Relaxed structures: Fm-3m CdF2(111) on C2/c PrNbO4(110)

5 cells of CdF2(111) on 2 of PrNbO4(110), with [1-21] along [1-10]; the film is strained by +4.0% and +0.6% in the plane and −2.6% along its normal. The learned potential PET-MAD placed the film on the substrate, for up to three pairs of terminations. DFT then relaxed up to 6 Å on each side of the interface, with the rest of the substrate held and the rest of the film rigid, and the same atoms of each slab alone.

The interface (30 Cd, 60 F, 16 Nb, 64 O and 16 Pr atoms), relaxed in r2SCAN+rVV10:
186
Lattice="-2.4116 6.3138 0 -7.9684 -6.3138 0 0 0 50.4" pbc="T T F"
O -8.955 0.03 6.612
O -3.765 0.03 6.612
Pr -5.318 -1.85 6.93
Pr -2.539 4.464 6.93
O -6.863 2.287 7.244
O -1.673 2.287 7.244
O -6.98 -3.404 7.56
O -4.202 2.909 7.56
Nb -8 0.923 7.887
Nb -2.81 0.923 7.887
O -6.666 -0.412 8.195
O -1.476 -0.411 8.195
O -9.336 -1.862 8.846
O -4.146 -1.862 8.846
Nb -8.12 -3.302 9.06
Nb -5.341 3.012 9.06
O -6.667 -5.233 9.473
O -3.889 1.081 9.473
O -6.432 1.767 9.997
O -1.242 1.767 9.997
O -6.967 -2.574 10.316
O -4.188 3.74 10.316
Pr -5.576 -0.496 10.411
Pr -2.798 5.818 10.411
Pr -5.754 -4.177 11.716
Pr -2.976 2.137 11.716
O -9.544 -2.135 11.779
O -4.354 -2.135 11.779
O -7.241 -0.14 12.201
O -2.051 -0.14 12.201
O -7.425 -5.781 12.525
O -4.646 0.533 12.525
Nb -8.349 -1.462 13.023
Nb -3.159 -1.462 13.023
O -7.154 -2.854 13.272
O -4.376 3.46 13.272
O -6.949 2.107 13.821
O -1.759 2.108 13.821
Nb -5.754 0.715 14.071
Nb -0.564 0.715 14.071
O -9.457 -1.279 14.568
O -4.267 -1.279 14.568
O -6.862 -0.607 14.892
O -1.672 -0.607 14.892
O -7.338 -4.925 15.315
O -4.559 1.389 15.315
Pr -5.937 -2.883 15.378
Pr -3.159 3.43 15.378
Pr -8.533 -0.239 16.651
Pr -3.342 -0.239 16.651
O -7.132 1.803 16.715
O -1.942 1.803 16.715
O -7.608 -2.516 17.137
O -4.83 3.798 17.137
O -5.013 -1.843 17.461
O -2.235 4.471 17.461
Nb -8.716 -3.838 17.958
Nb -5.937 2.476 17.958
O -7.521 -5.23 18.208
O -4.743 1.084 18.208
O -7.316 -0.269 18.757
O -2.126 -0.269 18.757
Nb -6.121 -1.661 19.006
Nb -3.342 4.653 19.006
O -4.634 -3.656 19.504
O -1.855 2.658 19.504
O -7.229 -2.983 19.828
O -4.45 3.331 19.828
O -4.914 -1.001 20.227
Pr -8.717 1.051 20.329
Pr -3.533 1.073 20.301
O -2.178 5.309 20.302
Pr -8.844 -2.619 21.642
Pr -3.731 -2.648 21.557
O -7.54 -0.597 21.643
O -2.364 -0.586 21.669
O -5.356 1.393 21.823
O -8.041 -4.911 22.067
O -2.697 2.263 22.399
O -5.429 -4.19 22.514
Nb -6.319 0.138 22.846
Nb -1.116 0.07 22.857
O -5.181 -1.337 23.075
O -2.266 5.065 23.27
O -4.905 3.654 23.71
O -7.612 -2.777 23.953
Nb -3.607 2.324 24.052
Nb -6.295 -4.104 24.23
O -7.503 0.305 24.316
O -2.171 0.502 24.334
O -4.805 0.942 24.472
Pr -3.812 -1.171 24.945
O -7.419 -5.301 25.25
Pr -9.003 -1.283 25.287
O -5.1 -3.362 25.454
O -2.728 3.172 25.483
F -2.185 -0.982 26.725
F -8.289 -2.86 27.02
F -5.011 -1.246 26.958
F -7.818 0.148 27.065
F -4.528 1.726 27.177
Cd -6.691 2.079 27.337
Cd -7.954 -5.054 27.391
Cd -3.336 3.539 27.608
F -2.098 5.385 27.659
Cd -6.861 -1.567 28.045
Cd -3.591 -0.078 28.158
F -2.036 1.52 28.447
F -6.19 -3.7 28.485
F -5.537 3.834 28.625
F -5.831 0.286 28.85
F -7.861 -5.346 29.946
F -2.958 3.647 29.891
F -7.487 -1.606 30.118
F -3.528 -0.22 30.316
F -6.719 2.27 30.49
Cd -6.492 -3.688 30.85
Cd -9.611 -1.089 30.842
Cd -2.108 1.473 30.824
Cd -5.253 3.92 30.864
Cd -5.914 0.234 30.991
F -8.749 -3.244 31.6
F -5.182 -1.858 31.596
F -1.349 -0.688 31.604
F -8.195 0.502 31.637
F -4.309 1.934 31.601
F -6.538 -3.638 33.155
F -9.578 -1.112 33.155
F -5.909 0.151 33.155
F -2.239 1.413 33.155
F -5.279 3.939 33.155
Cd -8.77 -3.214 33.896
Cd -5.1 -1.952 33.896
Cd -1.43 -0.689 33.896
Cd -8.141 0.574 33.896
Cd -4.471 1.837 33.896
F -7.963 -5.316 34.637
F -7.334 -1.528 34.637
F -3.664 -0.265 34.637
F -6.705 2.26 34.637
F -3.035 3.523 34.637
F -8.774 -3.217 36.18
F -5.105 -1.954 36.18
F -1.435 -0.691 36.18
F -8.145 0.572 36.18
F -4.476 1.834 36.18
Cd -7.966 -5.319 36.92
Cd -7.337 -1.531 36.92
Cd -3.667 -0.268 36.92
Cd -6.708 2.258 36.92
Cd -3.038 3.521 36.92
F -6.53 -3.632 37.661
F -9.57 -1.107 37.661
F -5.901 0.156 37.661
F -2.231 1.419 37.661
F -5.272 3.944 37.661
F -7.993 -5.334 39.191
F -7.364 -1.546 39.191
F -3.694 -0.283 39.191
F -6.735 2.243 39.191
F -3.065 3.506 39.191
Cd -6.564 -3.651 39.938
Cd -9.604 -1.126 39.938
Cd -5.935 0.137 39.938
Cd -2.265 1.4 39.938
Cd -5.306 3.926 39.938
F -8.802 -3.23 40.662
F -5.133 -1.967 40.662
F -1.463 -0.705 40.662
F -8.173 0.558 40.662
F -4.504 1.821 40.662
F -6.595 -3.669 42.205
F -9.635 -1.143 42.205
F -5.966 0.12 42.205
F -2.296 1.382 42.205
F -5.337 3.908 42.205
Cd -8.835 -3.252 42.959
Cd -5.165 -1.989 42.959
Cd -1.495 -0.726 42.959
Cd -8.206 0.537 42.959
Cd -4.536 1.8 42.959
F -8.057 -5.366 43.688
F -7.428 -1.578 43.688
F -3.759 -0.315 43.688
F -6.799 2.21 43.688
F -3.13 3.473 43.688

The strained slab of Fm-3m CdF2(111) alone (30 Cd and 60 F atoms), relaxed in r2SCAN+rVV10:
90
Lattice="-2.4116 6.3138 0 -7.9684 -6.3138 0 0 0 30.24" pbc="T T F"
F -8.68 -3.141 6.856
F -5.01 -1.878 6.856
F -1.339 -0.615 6.855
F -8.05 0.648 6.859
F -4.381 1.911 6.856
Cd -7.904 -5.255 7.587
Cd -7.276 -1.467 7.587
Cd -3.604 -0.203 7.585
Cd -6.646 2.322 7.588
Cd -2.976 3.585 7.586
F -6.47 -3.573 8.316
F -9.511 -1.047 8.316
F -5.84 0.215 8.315
F -2.171 1.479 8.316
F -5.211 4.005 8.316
F -7.933 -5.274 9.865
F -7.303 -1.486 9.866
F -3.633 -0.222 9.863
F -6.674 2.303 9.866
F -3.005 3.565 9.865
Cd -6.501 -3.591 10.595
Cd -9.543 -1.065 10.595
Cd -5.872 0.198 10.595
Cd -2.203 1.461 10.595
Cd -5.244 3.987 10.595
F -8.74 -3.169 11.328
F -5.071 -1.907 11.328
F -1.402 -0.644 11.328
F -8.112 0.618 11.329
F -4.442 1.882 11.328
F -6.537 -3.61 12.866
F -9.577 -1.085 12.866
F -5.907 0.178 12.866
F -2.238 1.441 12.866
F -5.279 3.966 12.866
Cd -8.769 -3.187 13.607
Cd -5.099 -1.924 13.607
Cd -1.429 -0.661 13.607
Cd -8.14 0.601 13.607
Cd -4.47 1.864 13.607
F -7.962 -5.289 14.347
F -7.333 -1.501 14.347
F -3.663 -0.238 14.347
F -6.704 2.288 14.347
F -3.034 3.55 14.347
F -8.773 -3.19 15.89
F -5.104 -1.927 15.89
F -1.434 -0.664 15.89
F -8.144 0.599 15.89
F -4.475 1.861 15.89
Cd -7.965 -5.292 16.631
Cd -7.336 -1.503 16.631
Cd -3.666 -0.241 16.631
Cd -6.707 2.285 16.631
Cd -3.037 3.548 16.631
F -6.529 -3.605 17.372
F -9.569 -1.08 17.372
F -5.9 0.183 17.372
F -2.23 1.446 17.372
F -5.271 3.971 17.372
F -7.992 -5.307 18.902
F -7.363 -1.518 18.902
F -3.693 -0.256 18.902
F -6.734 2.27 18.902
F -3.064 3.533 18.902
Cd -6.562 -3.624 19.649
Cd -9.603 -1.098 19.649
Cd -5.934 0.164 19.649
Cd -2.264 1.427 19.649
Cd -5.304 3.953 19.649
F -8.801 -3.203 20.373
F -5.132 -1.94 20.373
F -1.462 -0.677 20.373
F -8.172 0.585 20.373
F -4.503 1.848 20.373
F -6.594 -3.641 21.916
F -9.634 -1.116 21.916
F -5.965 0.147 21.916
F -2.295 1.41 21.916
F -5.336 3.935 21.916
Cd -8.834 -3.224 22.67
Cd -5.164 -1.962 22.67
Cd -1.494 -0.699 22.67
Cd -8.205 0.564 22.67
Cd -4.535 1.827 22.67
F -8.056 -5.339 23.399
F -7.427 -1.551 23.399
F -3.758 -0.288 23.399
F -6.798 2.238 23.399
F -3.129 3.5 23.399
